Relaxed point defects in Zn2GeSiN4 (P21)

Each is one defect in a periodic cell, named by the atoms that it adds and removes. Nearby atoms may have rearranged, and its site needn't be the most stable one. Unless it was free, the lattice is the bulk crystal's, which may come from another functional.

Fe in place of one Zn atom (FeGe8N32Si8Zn15, atomic moments summing to 3.7 μB), loosely relaxed in r2SCAN:
64
Lattice="-5.3192 5.0975 -6.3381 -5.3192 -5.0975 -6.3381 -5.3658 5.0975 6.3457" pbc="T T T"
Fe -10.271 -0.036 -10.303
N -7.639 1.872 -8.793
Ge -7.58 0.016 -8.682
Zn -11.071 2.548 -8.693
N -8.602 -0.514 -7.211
Si -10.262 -0.003 -7.085
Zn -8.469 2.557 -7.108
N -10.351 1.744 -6.944
N -5.618 4.282 -5.752
N -5.631 -0.806 -5.727
N -10.973 4.293 -5.723
Si -5.721 -2.556 -5.572
Zn -7.511 0.007 -5.57
Si -11.059 2.546 -5.568
Si -5.72 2.539 -5.581
Zn -12.858 5.108 -5.566
Zn -7.502 5.103 -5.565
N -7.384 -3.064 -5.464
N -12.721 2.033 -5.461
N -7.384 2.036 -5.464
N -4.859 -3.057 -4.133
N -10.193 2.043 -4.128
N -4.853 2.049 -4.136
Zn -10.252 0.002 -3.975
Zn -4.912 0.003 -3.983
Ge -8.404 2.567 -3.993
Zn -10.255 5.097 -3.975
N -8.343 -0.676 -3.885
N -13.69 4.415 -3.885
N -8.344 4.423 -3.883
N -2.316 1.87 -2.451
N -7.656 1.874 -2.449
Zn -11.093 2.548 -2.352
Zn -5.749 2.552 -2.358
N -7.662 6.971 -2.448
Zn -11.095 7.644 -2.356
Ge -7.592 0.018 -2.342
Ge -2.257 0.014 -2.342
Ge -7.612 5.116 -2.331
N -5.803 -0.507 -2.207
N -11.156 4.587 -2.203
N -5.82 4.599 -2.18
N -8.619 -0.511 -0.877
N -3.279 -0.512 -0.869
N -8.63 4.58 -0.865
Si -10.283 -0.004 -0.774
Si -4.944 -0.003 -0.762
Zn -8.494 2.554 -0.764
Zn -3.151 2.555 -0.768
Si -10.293 5.09 -0.761
Zn -8.494 7.655 -0.764
N -10.377 1.742 -0.607
N -5.036 1.745 -0.608
N -10.375 6.836 -0.61
N -5.654 4.291 0.625
Si -5.744 2.543 0.773
Zn -7.538 5.102 0.778
N -7.408 2.037 0.882
N -4.876 2.039 2.211
Ge -8.438 2.565 2.349
Ge -3.088 2.566 2.343
Ge -8.423 7.657 2.348
N -8.373 4.423 2.46
N -5.832 4.589 4.127

Fe in place of one Zn atom (FeGe8N32Si8Zn15, charge +2, atomic moments summing to 3.8 μB), loosely relaxed in r2SCAN:
64
Lattice="-5.3192 5.0975 -6.3381 -5.3192 -5.0975 -6.3381 -5.3658 5.0975 6.3457" pbc="T T T"
Zn -10.23 0 -10.322
Ge -7.575 -0.009 -8.679
N -7.682 1.885 -8.743
Zn -11.071 2.559 -8.723
N -8.592 -0.52 -7.207
Si -10.256 -0.037 -7.094
Fe -8.487 2.53 -7.1
N -10.285 1.755 -6.924
N -5.631 -0.802 -5.728
N -10.974 4.291 -5.712
N -5.63 4.301 -5.735
Si -5.72 -2.552 -5.583
Zn -7.508 -0.029 -5.574
Si -5.698 2.565 -5.602
Zn -12.866 5.098 -5.565
Zn -7.497 5.109 -5.555
N -7.387 -3.073 -5.464
N -12.725 2.027 -5.467
N -7.43 2.062 -5.523
Si -11.073 2.56 -5.534
N -4.853 -3.059 -4.135
N -10.208 2.038 -4.11
N -4.881 2.04 -4.146
Zn -10.249 -0.005 -3.978
Zn -4.918 0.002 -3.986
Ge -8.432 2.581 -3.976
Zn -10.253 5.103 -3.97
N -8.34 -0.671 -3.89
N -13.693 4.417 -3.88
N -8.342 4.429 -3.885
N -7.641 1.879 -2.462
Ge -2.244 0.009 -2.362
N -2.342 1.86 -2.448
Zn -5.74 2.552 -2.357
N -7.639 6.977 -2.44
Zn -11.07 7.653 -2.353
Ge -7.598 0.019 -2.343
Zn -11.112 2.548 -2.341
Ge -7.595 5.116 -2.333
N -5.806 -0.512 -2.207
N -11.153 4.593 -2.208
N -5.801 4.604 -2.201
N -3.284 -0.603 -0.887
N -8.62 -0.509 -0.875
N -8.625 4.577 -0.875
Si -10.284 0.002 -0.768
Si -4.967 -0.015 -0.756
Zn -3.152 2.546 -0.763
Zn -8.493 2.553 -0.77
Si -10.288 5.092 -0.761
Zn -8.489 7.661 -0.77
N -10.375 1.748 -0.615
N -5.024 1.728 -0.605
N -10.377 6.844 -0.622
N -5.651 4.287 0.619
Si -5.734 2.539 0.774
Zn -7.533 5.099 0.762
N -7.402 2.023 0.892
N -4.879 2.039 2.226
Ge -8.438 2.582 2.332
Ge -3.081 2.57 2.348
Ge -8.44 7.657 2.342
N -8.373 4.427 2.447
N -5.829 4.586 4.129

Fe in place of one Zn atom (FeGe8N32Si8Zn15, charge -2, atomic moments summing to 2.1 μB), relaxed in r2SCAN:
64
Lattice="-5.3192 5.0975 -6.3381 -5.3192 -5.0975 -6.3381 -5.3658 5.0975 6.3457" pbc="T T T"
Zn -10.226 -0.012 -10.314
Ge -7.588 0.061 -8.652
N -7.67 1.906 -8.734
Zn -11.044 2.562 -8.681
N -8.616 -0.546 -7.215
Si -10.275 -0.018 -7.113
N -10.421 1.696 -6.978
Fe -8.519 2.607 -6.728
N -5.59 -0.836 -5.731
N -11.022 4.329 -5.728
N -5.599 4.264 -5.723
Si -5.711 -2.574 -5.567
Zn -7.499 -0.055 -5.584
Si -5.624 2.503 -5.575
Si -10.968 2.558 -5.575
Zn -7.535 5.035 -5.59
Zn -12.877 5.12 -5.579
N -7.379 -3.081 -5.464
N -12.69 2.068 -5.466
N -7.165 1.856 -5.421
Ge -8.503 2.62 -4.296
N -4.85 -3.065 -4.124
N -4.765 2.038 -4.124
Zn -10.275 -0.004 -3.971
Zn -4.898 0.006 -3.984
N -10.311 1.996 -4.046
Zn -10.266 5.097 -3.979
N -8.37 -0.705 -3.905
N -13.672 4.445 -3.867
N -8.362 4.469 -3.868
N -7.732 1.915 -2.579
N -7.637 6.977 -2.452
Ge -7.624 0.075 -2.398
N -2.316 1.877 -2.427
Zn -5.816 2.528 -2.418
Ge -2.273 0.014 -2.333
Zn -11.102 2.557 -2.318
Ge -7.594 5.113 -2.34
Zn -11.128 7.631 -2.314
N -5.834 -0.487 -2.224
N -11.158 4.606 -2.18
N -5.81 4.562 -2.219
N -8.624 -0.492 -0.906
N -3.317 -0.457 -0.893
N -8.601 4.57 -0.861
Si -10.29 -0.019 -0.764
Si -4.968 0.004 -0.77
Zn -8.485 2.542 -0.836
Zn -3.182 2.531 -0.763
Si -10.257 5.088 -0.757
Zn -8.423 7.681 -0.765
N -10.376 1.723 -0.593
N -5.081 1.758 -0.626
N -10.275 6.836 -0.625
N -5.662 4.282 0.608
Si -5.766 2.544 0.764
Zn -7.523 5.142 0.773
N -7.432 2.049 0.871
N -4.898 2.043 2.207
Ge -3.094 2.54 2.346
Ge -8.423 2.566 2.377
N -8.356 4.425 2.447
Ge -8.364 7.683 2.357
N -5.849 4.569 4.152

Fe in place of one Zn atom (FeGe8N32Si8Zn15, charge -1, atomic moments summing to 2.8 μB), relaxed in r2SCAN:
64
Lattice="-5.3192 5.0975 -6.3381 -5.3192 -5.0975 -6.3381 -5.3658 5.0975 6.3457" pbc="T T T"
Fe -10.275 0.029 -10.296
N -7.634 1.874 -8.794
Ge -7.596 0.012 -8.697
Zn -11.066 2.525 -8.701
N -8.606 -0.514 -7.209
Si -10.271 -0.011 -7.09
Zn -8.466 2.558 -7.109
N -10.347 1.741 -6.94
N -5.639 4.259 -5.794
N -5.645 -0.802 -5.739
N -10.972 4.289 -5.725
Si -5.714 -2.558 -5.566
Zn -7.514 0.007 -5.575
Si -11.061 2.543 -5.57
Si -5.718 2.548 -5.579
Zn -12.872 5.107 -5.557
N -7.385 -3.06 -5.467
N -12.722 2.028 -5.464
N -7.385 2.031 -5.46
Zn -7.46 5.101 -5.542
N -4.863 -2.984 -4.126
N -10.196 2.044 -4.127
N -4.853 2.026 -4.14
Zn -10.248 0.003 -3.975
Zn -4.905 -0.013 -3.99
Ge -8.404 2.57 -3.993
Zn -10.262 5.095 -3.972
N -8.339 -0.678 -3.885
N -13.676 4.411 -3.89
N -8.357 4.424 -3.878
N -2.319 1.871 -2.45
N -7.658 1.872 -2.45
Zn -5.743 2.563 -2.37
N -7.668 6.969 -2.443
Zn -11.096 7.647 -2.351
Ge -7.589 0.016 -2.34
Ge -2.252 0.017 -2.339
Zn -11.1 2.554 -2.349
Ge -7.588 5.109 -2.333
N -5.803 -0.51 -2.203
N -11.157 4.591 -2.203
N -5.832 4.569 -2.147
N -8.617 -0.512 -0.879
N -3.275 -0.51 -0.865
N -8.637 4.578 -0.867
Si -10.286 -0.011 -0.766
Si -4.94 -0.007 -0.762
Zn -8.496 2.556 -0.762
Zn -3.152 2.557 -0.769
Si -10.296 5.088 -0.764
Zn -8.499 7.654 -0.762
N -10.378 1.74 -0.608
N -5.035 1.74 -0.605
N -10.378 6.831 -0.61
N -5.646 4.288 0.639
Si -5.743 2.541 0.774
Zn -7.536 5.1 0.769
N -7.405 2.037 0.882
N -4.874 2.038 2.212
Ge -8.445 2.566 2.349
Ge -3.082 2.562 2.345
Ge -8.432 7.669 2.345
N -8.357 4.429 2.459
N -5.824 4.594 4.116

Fe in place of one Zn atom (FeGe8N32Si8Zn15, charge +4, atomic moments summing to 2.2 μB), loosely relaxed in r2SCAN:
64
Lattice="-5.3192 5.0975 -6.3381 -5.3192 -5.0975 -6.3381 -5.3658 5.0975 6.3457" pbc="T T T"
Zn -10.233 -0.001 -10.313
Ge -7.573 -0.005 -8.68
N -7.675 1.89 -8.739
Zn -11.071 2.548 -8.712
N -8.583 -0.518 -7.201
Si -10.252 -0.027 -7.099
Fe -8.476 2.531 -7.109
N -10.278 1.754 -6.926
N -5.639 -0.8 -5.731
N -10.98 4.29 -5.718
N -5.637 4.303 -5.736
Si -5.724 -2.552 -5.579
Zn -7.507 -0.028 -5.564
Si -5.712 2.561 -5.596
Zn -12.865 5.099 -5.563
N -7.392 -3.074 -5.467
N -12.728 2.026 -5.471
N -7.427 2.054 -5.533
Si -11.071 2.556 -5.542
Zn -7.49 5.109 -5.549
N -4.859 -3.062 -4.131
N -10.209 2.032 -4.113
N -4.884 2.041 -4.143
Zn -10.256 -0.006 -3.973
Zn -4.922 0.003 -3.98
Ge -8.432 2.575 -3.98
Zn -10.26 5.102 -3.972
N -8.352 -0.67 -3.894
N -13.698 4.424 -3.886
N -8.356 4.43 -3.891
N -7.635 1.879 -2.461
Ge -2.242 0.019 -2.357
N -2.334 1.871 -2.446
Zn -5.738 2.544 -2.361
N -7.638 6.974 -2.442
Zn -11.077 7.652 -2.35
Ge -7.594 0.018 -2.346
Zn -11.108 2.549 -2.341
Ge -7.591 5.116 -2.338
N -5.798 -0.516 -2.213
N -11.149 4.591 -2.211
N -5.796 4.592 -2.206
N -3.282 -0.614 -0.882
N -8.611 -0.511 -0.871
N -8.617 4.57 -0.869
Si -10.276 0.012 -0.765
Si -4.957 -0.011 -0.761
Zn -8.495 2.548 -0.775
Zn -3.15 2.54 -0.763
Si -10.284 5.102 -0.764
Zn -8.493 7.655 -0.773
N -5.016 1.73 -0.602
N -10.364 1.755 -0.609
N -10.372 6.848 -0.618
N -5.657 4.291 0.618
Si -5.737 2.54 0.776
Zn -7.529 5.104 0.766
N -7.408 2.021 0.886
N -4.889 2.039 2.231
Ge -8.448 2.582 2.328
Ge -3.09 2.564 2.349
Ge -8.444 7.657 2.341
N -8.381 4.434 2.444
N -5.826 4.584 4.133

Fe in place of one Zn atom (FeGe8N32Si8Zn15, charge +3, atomic moments summing to 3 μB), loosely relaxed in r2SCAN:
64
Lattice="-5.3192 5.0975 -6.3381 -5.3192 -5.0975 -6.3381 -5.3658 5.0975 6.3457" pbc="T T T"
Zn -10.233 0.003 -10.328
Ge -7.581 -0.012 -8.686
N -7.693 1.889 -8.749
Zn -11.086 2.562 -8.73
N -8.599 -0.518 -7.211
Si -10.264 -0.028 -7.109
Fe -8.482 2.539 -7.114
N -10.292 1.767 -6.944
N -5.642 -0.794 -5.735
N -10.986 4.299 -5.722
N -5.639 4.306 -5.742
Si -5.728 -2.544 -5.589
Zn -7.518 -0.028 -5.576
Si -5.706 2.568 -5.604
Zn -12.878 5.102 -5.575
N -7.397 -3.07 -5.474
N -12.732 2.026 -5.474
N -7.433 2.06 -5.528
Si -11.08 2.568 -5.546
Zn -7.487 5.117 -5.549
N -4.868 -3.058 -4.138
N -10.219 2.039 -4.119
N -4.887 2.045 -4.148
Zn -10.256 -0.003 -3.989
Zn -4.929 0.011 -3.996
Ge -8.445 2.583 -3.981
Zn -10.265 5.106 -3.984
N -8.349 -0.671 -3.897
N -13.699 4.421 -3.89
N -8.355 4.43 -3.895
N -7.648 1.879 -2.469
N -2.346 1.869 -2.453
Ge -7.602 0.018 -2.351
Ge -2.245 0.02 -2.371
Zn -5.747 2.551 -2.365
N -7.653 6.976 -2.447
Zn -11.071 7.657 -2.356
Zn -11.115 2.553 -2.348
Ge -7.597 5.117 -2.344
N -5.811 -0.511 -2.219
N -11.159 4.598 -2.218
N -5.807 4.599 -2.214
N -3.291 -0.603 -0.896
N -8.626 -0.508 -0.882
N -8.63 4.569 -0.881
Si -10.289 0.01 -0.775
Si -4.979 -0.009 -0.767
Zn -3.161 2.548 -0.769
Zn -8.502 2.554 -0.779
Si -10.295 5.099 -0.77
Zn -8.492 7.661 -0.773
N -5.032 1.734 -0.612
N -10.379 1.757 -0.622
N -10.381 6.851 -0.627
N -5.663 4.297 0.609
Si -5.743 2.549 0.769
Zn -7.54 5.104 0.751
N -7.413 2.023 0.889
N -4.892 2.043 2.222
Ge -8.46 2.59 2.325
Ge -3.095 2.569 2.343
Ge -8.449 7.661 2.337
N -8.384 4.435 2.44
N -5.835 4.586 4.122

Fe in place of one Zn atom (FeGe20N80Si20Zn39, charge +1, atomic moments summing to 4.6 μB), relaxed in r2SCAN:
160
Lattice="0.0466 0 -12.6838 -5.3192 10.195 -6.3381 10.6618 5.0975 6.3343" pbc="T T T"
Ge -3.014 7.64 -16.677
Fe -4.862 10.173 -16.67
N -3.006 9.531 -16.562
N -2.268 6.979 -15.129
Ge -2.208 5.113 -15.025
Ge -2.201 10.22 -15.006
N -0.423 9.681 -14.899
N -3.227 9.674 -13.553
N 2.109 9.675 -13.563
Si 0.448 10.188 -13.452
Zn 2.231 12.745 -13.46
Si 0.454 5.087 -13.447
Zn -3.101 7.645 -13.436
Si -4.881 10.196 -13.437
N 0.357 6.833 -13.29
N 0.351 11.934 -13.299
N -0.251 4.277 -12.063
N -0.263 9.385 -12.078
N 5.105 14.499 -12.048
Si -0.361 2.537 -11.932
Zn -2.141 5.103 -11.913
Si -0.352 7.638 -11.916
Zn -2.137 10.198 -11.904
Zn 3.195 10.2 -11.921
Si 4.986 12.721 -11.92
N -2.015 7.125 -11.803
N 3.327 7.126 -11.808
N 3.325 12.235 -11.815
N 0.522 1.97 -10.486
N 0.513 7.139 -10.475
N 0.513 12.233 -10.479
N 5.851 12.245 -10.475
Ge 2.325 2.563 -10.338
Zn 0.453 5.108 -10.322
Ge -3.039 7.658 -10.335
Ge 2.306 7.662 -10.339
Zn -4.892 10.191 -10.322
Zn 0.455 10.191 -10.329
Zn 5.792 10.185 -10.328
Ge 2.301 12.756 -10.34
N 2.354 4.411 -10.236
N -2.985 9.515 -10.229
N 2.364 9.52 -10.235
N 3.051 1.873 -8.788
N -2.29 6.968 -8.789
N 3.049 6.968 -8.793
N 3.049 12.07 -8.794
Zn -0.392 2.556 -8.679
Zn 4.967 2.556 -8.706
Ge -2.233 5.112 -8.687
Ge 3.11 5.112 -8.689
Zn -0.382 7.648 -8.698
Zn 4.958 7.648 -8.701
Ge -2.229 10.209 -8.69
Ge 3.106 10.208 -8.686
Zn 4.951 12.722 -8.692
N -0.439 4.581 -8.552
N 4.902 4.591 -8.557
N 4.9 9.691 -8.552
N 4.922 14.802 -8.583
N -0.441 9.685 -8.55
N 2.088 4.58 -7.22
N 7.432 4.578 -7.222
N -3.254 9.677 -7.213
N 2.085 9.676 -7.215
N 7.434 9.682 -7.22
Zn 2.221 2.563 -7.1
Si 0.426 5.092 -7.108
Si 5.764 5.093 -7.113
Zn -3.125 7.65 -7.111
Zn 2.217 7.65 -7.105
Zn 7.555 7.657 -7.119
Si -4.908 10.199 -7.12
Si 0.423 10.191 -7.11
Si 5.768 10.189 -7.112
Zn 2.211 12.745 -7.109
N 0.336 1.742 -6.952
N 0.329 6.838 -6.95
N 5.678 6.84 -6.955
N 0.33 11.937 -6.954
N 5.676 11.94 -6.957
N -0.285 4.291 -5.731
N 5.057 4.289 -5.738
N -0.294 9.39 -5.729
N 5.058 9.389 -5.736
N 5.05 14.487 -5.75
Si -0.379 2.544 -5.571
Si 4.965 2.542 -5.581
Zn -2.166 5.102 -5.574
Zn 3.172 5.102 -5.577
Zn 8.489 5.11 -5.59
Si -0.374 7.64 -5.572
Si 4.965 7.641 -5.579
Zn -2.159 10.201 -5.588
Zn 3.176 10.201 -5.576
Si 4.962 12.737 -5.58
N 3.303 2.027 -5.468
N -2.044 7.139 -5.463
N 3.303 7.126 -5.468
N 8.646 7.125 -5.472
N 3.3 12.227 -5.471
N 0.489 2.034 -4.137
N 0.49 7.137 -4.134
N 5.833 7.138 -4.138
N 0.49 12.234 -4.136
N 5.83 12.238 -4.141
Ge 2.281 2.562 -3.998
Zn 0.434 5.098 -3.982
Zn 5.769 5.099 -3.993
Ge 2.284 7.659 -3.997
Ge 7.619 7.666 -4.002
Zn 0.439 10.196 -3.988
Zn 5.771 10.196 -3.99
Ge 2.282 12.759 -3.997
N 2.34 4.418 -3.893
N 7.688 4.42 -3.902
N 2.34 9.516 -3.894
N 7.682 9.52 -3.898
N 3.027 1.869 -2.453
N 8.373 6.971 -2.458
N 3.027 12.065 -2.453
Zn -0.409 2.55 -2.367
Zn 4.935 2.55 -2.365
Ge 8.412 5.118 -2.355
N 3.028 6.969 -2.45
Zn -0.396 7.639 -2.354
Zn 4.935 7.649 -2.359
Zn 4.932 12.737 -2.366
Ge 3.089 5.112 -2.349
Ge 3.086 10.208 -2.349
N -0.465 4.588 -2.202
N 4.883 4.589 -2.214
N 4.879 9.69 -2.211
N 4.873 14.776 -2.198
N 2.069 4.575 -0.877
N 7.413 4.578 -0.883
N 7.409 9.683 -0.88
Zn 2.201 2.557 -0.773
Si 5.744 5.093 -0.772
Zn 2.196 7.648 -0.764
Zn 7.535 7.659 -0.768
Si 5.744 10.189 -0.771
N 0.313 1.743 -0.615
N 5.657 6.84 -0.613
N 5.654 11.942 -0.611
N 5.036 4.29 0.605
N 5.033 9.391 0.606
Si 4.947 2.544 0.762
Zn 3.15 5.103 0.763
Zn 8.487 5.109 0.762
Si 4.942 7.641 0.763
N 3.28 2.023 0.874
N 8.621 7.132 0.869
N 5.809 7.143 2.205
Ge 7.599 7.667 2.34
N 7.661 4.421 2.444
Zn 5.754 5.104 2.35
N 7.659 9.527 2.446
N 8.347 6.971 3.885
Ge 8.402 5.115 3.989

Fe in place of one Zn atom (FeGe8N32Si8Zn15, charge +1, atomic moments summing to 4.6 μB), relaxed in HSE06:
64
Lattice="-5.3192 5.0975 -6.3381 -5.3192 -5.0975 -6.3381 -5.3658 5.0975 6.3457" pbc="T T T"
Fe -10.222 -0.021 -10.322
N -7.643 1.867 -8.789
Ge -7.57 0.027 -8.66
Zn -11.084 2.556 -8.678
N -8.597 -0.511 -7.215
Si -10.252 0.002 -7.096
Zn -8.475 2.557 -7.1
N -10.361 1.741 -6.943
N -5.612 -0.817 -5.724
N -10.975 4.292 -5.726
N -5.595 4.306 -5.695
Si -5.727 -2.557 -5.586
Zn -7.506 0.005 -5.563
Si -11.062 2.546 -5.564
Si -5.722 2.529 -5.571
Zn -12.848 5.104 -5.582
Zn -7.537 5.109 -5.575
N -7.38 -3.062 -5.451
N -7.381 2.045 -5.456
N -12.727 2.047 -5.449
N -4.837 -3.125 -4.148
N -10.189 2.046 -4.134
N -4.85 2.063 -4.131
Zn -10.255 -0.002 -3.98
Zn -4.914 0.005 -3.977
Ge -8.406 2.562 -3.99
Zn -10.249 5.101 -3.98
N -8.345 -0.679 -3.881
N -13.738 4.429 -3.862
N -8.335 4.413 -3.883
N -7.664 1.867 -2.453
N -2.323 1.869 -2.456
N -7.663 6.967 -2.457
Zn -11.095 2.545 -2.358
Zn -11.093 7.644 -2.353
Ge -7.603 0.017 -2.346
Ge -2.266 0.016 -2.344
Zn -5.76 2.53 -2.346
Ge -7.62 5.123 -2.347
N -5.816 -0.504 -2.204
N -11.162 4.593 -2.198
N -5.794 4.621 -2.24
N -8.625 -0.511 -0.878
N -3.282 -0.51 -0.878
N -8.618 4.586 -0.882
Si -10.279 0.004 -0.777
Si -4.946 -0.004 -0.765
Zn -8.491 2.553 -0.763
Zn -3.154 2.55 -0.763
Si -10.282 5.09 -0.761
Zn -8.494 7.65 -0.765
N -10.381 1.741 -0.604
N -5.04 1.742 -0.606
N -10.38 6.837 -0.598
N -5.659 4.289 0.594
Si -5.743 2.544 0.769
Zn -7.539 5.104 0.773
N -7.406 2.034 0.888
N -4.87 2.051 2.204
Ge -3.088 2.572 2.347
Ge -8.408 2.565 2.353
Ge -8.426 7.644 2.352
N -8.378 4.41 2.464
N -5.85 4.591 4.152

Fe in place of one Zn atom (FeGe8N32Si8Zn15, atomic moments summing to 3.8 μB), relaxed in HSE06:
64
Lattice="-5.3192 5.0975 -6.3381 -5.3192 -5.0975 -6.3381 -5.3658 5.0975 6.3457" pbc="T T T"
Fe -10.263 -0.036 -10.306
N -7.644 1.867 -8.797
Ge -7.582 0.018 -8.689
Zn -11.076 2.549 -8.689
N -8.604 -0.51 -7.223
Si -10.264 -0.003 -7.089
Zn -8.471 2.554 -7.103
N -10.355 1.742 -6.938
N -5.619 4.279 -5.758
N -5.629 -0.808 -5.733
N -10.967 4.289 -5.73
Si -5.72 -2.555 -5.567
Zn -7.512 0.003 -5.574
Si -11.06 2.545 -5.565
Si -5.719 2.541 -5.579
Zn -12.854 5.105 -5.571
Zn -7.504 5.102 -5.57
N -7.382 -3.059 -5.454
N -12.72 2.035 -5.453
N -7.381 2.039 -5.455
N -4.851 -3.045 -4.133
N -10.186 2.051 -4.13
N -4.845 2.058 -4.137
Zn -10.247 0.002 -3.977
Zn -4.908 0.001 -3.984
Ge -8.401 2.568 -3.992
Zn -10.25 5.095 -3.978
N -8.337 -0.682 -3.88
N -13.675 4.408 -3.883
N -8.335 4.418 -3.877
N -7.665 1.869 -2.454
N -2.324 1.864 -2.455
N -7.668 6.966 -2.451
Zn -5.756 2.549 -2.352
Zn -11.099 7.645 -2.353
Ge -7.598 0.019 -2.344
Ge -2.259 0.016 -2.346
Zn -11.099 2.548 -2.35
Ge -7.612 5.117 -2.332
N -5.814 -0.499 -2.202
N -11.163 4.595 -2.199
N -5.83 4.602 -2.175
N -8.623 -0.508 -0.884
N -3.279 -0.509 -0.88
N -8.632 4.584 -0.875
Si -10.285 -0.004 -0.775
Si -4.942 -0.004 -0.765
Zn -8.496 2.55 -0.76
Zn -3.153 2.553 -0.764
Si -10.293 5.089 -0.762
Zn -8.497 7.653 -0.76
N -10.383 1.74 -0.601
N -5.04 1.741 -0.603
N -10.381 6.833 -0.604
N -5.646 4.288 0.621
Si -5.742 2.543 0.775
Zn -7.535 5.097 0.772
N -7.405 2.04 0.89
N -4.868 2.045 2.207
Ge -3.085 2.567 2.347
Ge -8.418 7.659 2.349
Ge -8.435 2.565 2.351
N -8.366 4.417 2.463
N -5.839 4.597 4.13

Fe in place of one Zn atom (FeGe8N32Si8Zn15, charge -1, atomic moments summing to 2.8 μB), relaxed in HSE06:
64
Lattice="-5.3192 5.0975 -6.3381 -5.3192 -5.0975 -6.3381 -5.3658 5.0975 6.3457" pbc="T T T"
Fe -10.268 0.026 -10.303
N -7.64 1.87 -8.796
Ge -7.6 0.014 -8.7
Zn -11.068 2.519 -8.702
N -8.606 -0.512 -7.219
Si -10.272 -0.013 -7.094
Zn -8.468 2.556 -7.102
N -10.352 1.737 -6.935
N -5.648 4.254 -5.805
N -5.643 -0.803 -5.746
N -10.966 4.287 -5.733
Si -5.714 -2.555 -5.562
Zn -7.515 0.001 -5.577
Si -11.062 2.544 -5.569
Si -5.719 2.549 -5.578
Zn -12.872 5.105 -5.562
N -7.383 -3.057 -5.456
N -12.72 2.03 -5.456
N -7.384 2.031 -5.45
Zn -7.465 5.096 -5.543
N -4.851 -2.957 -4.13
N -4.842 2.033 -4.145
N -10.189 2.052 -4.131
Zn -10.243 0.004 -3.976
Zn -4.902 -0.018 -3.991
Ge -8.402 2.569 -3.991
Zn -10.259 5.092 -3.976
N -8.333 -0.686 -3.877
N -13.64 4.396 -3.888
N -8.353 4.416 -3.871
N -7.666 1.865 -2.455
N -2.326 1.866 -2.455
Zn -5.749 2.567 -2.37
N -7.672 6.961 -2.448
Ge -7.593 0.017 -2.341
Ge -2.253 0.019 -2.343
Zn -11.105 2.556 -2.347
Ge -7.595 5.108 -2.334
Zn -11.1 7.649 -2.348
N -5.813 -0.503 -2.198
N -11.167 4.601 -2.199
N -5.853 4.568 -2.129
N -8.622 -0.509 -0.886
N -3.277 -0.506 -0.877
N -8.64 4.583 -0.873
Si -10.29 -0.011 -0.765
Si -4.94 -0.006 -0.766
Zn -8.497 2.553 -0.76
Zn -3.153 2.552 -0.764
Si -10.297 5.09 -0.766
Zn -8.501 7.65 -0.759
N -10.384 1.74 -0.604
N -5.039 1.739 -0.602
N -10.382 6.83 -0.606
N -5.636 4.287 0.638
Si -5.74 2.543 0.776
Zn -7.532 5.095 0.766
N -7.401 2.042 0.89
N -4.867 2.042 2.209
Ge -3.081 2.562 2.348
Ge -8.426 7.67 2.347
Ge -8.439 2.567 2.351
N -8.349 4.423 2.464
N -5.83 4.605 4.117

Fe in place of one Zn atom (FeGe8N32Si8Zn15, charge -2, atomic moments summing to 2.1 μB), relaxed in HSE06:
64
Lattice="-5.3192 5.0975 -6.3381 -5.3192 -5.0975 -6.3381 -5.3658 5.0975 6.3457" pbc="T T T"
Fe -9.873 0.424 -10.367
Ge -7.62 0.025 -8.706
N -7.549 1.885 -8.737
Zn -11.128 2.545 -8.645
N -8.614 -0.523 -7.225
Si -10.275 -0.011 -7.131
Zn -8.467 2.547 -7.108
N -10.355 1.738 -6.938
N -5.681 -0.783 -5.795
N -5.64 4.252 -5.765
N -10.988 4.28 -5.736
Si -5.791 -2.524 -5.6
Zn -7.536 0.014 -5.591
Si -11.076 2.537 -5.571
Si -5.717 2.542 -5.572
Zn -7.462 5.088 -5.559
N -7.443 -3.062 -5.512
N -12.722 1.979 -5.47
Zn -12.947 5.138 -5.548
N -7.387 2.033 -5.447
N -4.856 1.978 -4.15
N -5.057 -2.801 -4.104
N -10.197 2.048 -4.137
Zn -4.889 -0.105 -4.005
Zn -10.248 -0.001 -3.976
Ge -8.413 2.572 -3.999
Zn -10.278 5.094 -3.989
N -8.331 -0.69 -3.885
N -13.604 4.299 -3.868
N -8.357 4.418 -3.886
N -2.326 1.793 -2.477
N -7.68 1.868 -2.465
N -7.711 6.948 -2.457
Ge -2.266 -0.059 -2.368
Zn -11.129 2.546 -2.359
Zn -5.75 2.568 -2.394
Zn -11.059 7.665 -2.352
Ge -7.604 0.021 -2.344
Ge -7.59 5.098 -2.346
N -5.831 -0.491 -2.188
N -11.171 4.594 -2.22
N -5.844 4.567 -2.173
N -8.632 -0.518 -0.898
N -3.291 -0.526 -0.877
N -8.645 4.58 -0.892
Si -4.951 -0.009 -0.763
Zn -3.167 2.54 -0.822
Zn -8.51 2.552 -0.76
Si -10.304 5.096 -0.795
Zn -8.503 7.643 -0.754
Si -10.294 -0.009 -0.73
N -5.025 1.736 -0.627
N -10.406 1.75 -0.607
N -10.369 6.831 -0.601
N -5.614 4.299 0.62
Si -5.72 2.556 0.743
N -7.358 2.068 0.819
Zn -7.543 5.022 0.781
N -4.866 2.046 2.187
Ge -8.483 2.352 2.338
Ge -3.085 2.556 2.326
Ge -8.439 7.596 2.338
N -8.355 4.298 2.457
N -5.819 4.607 4.133
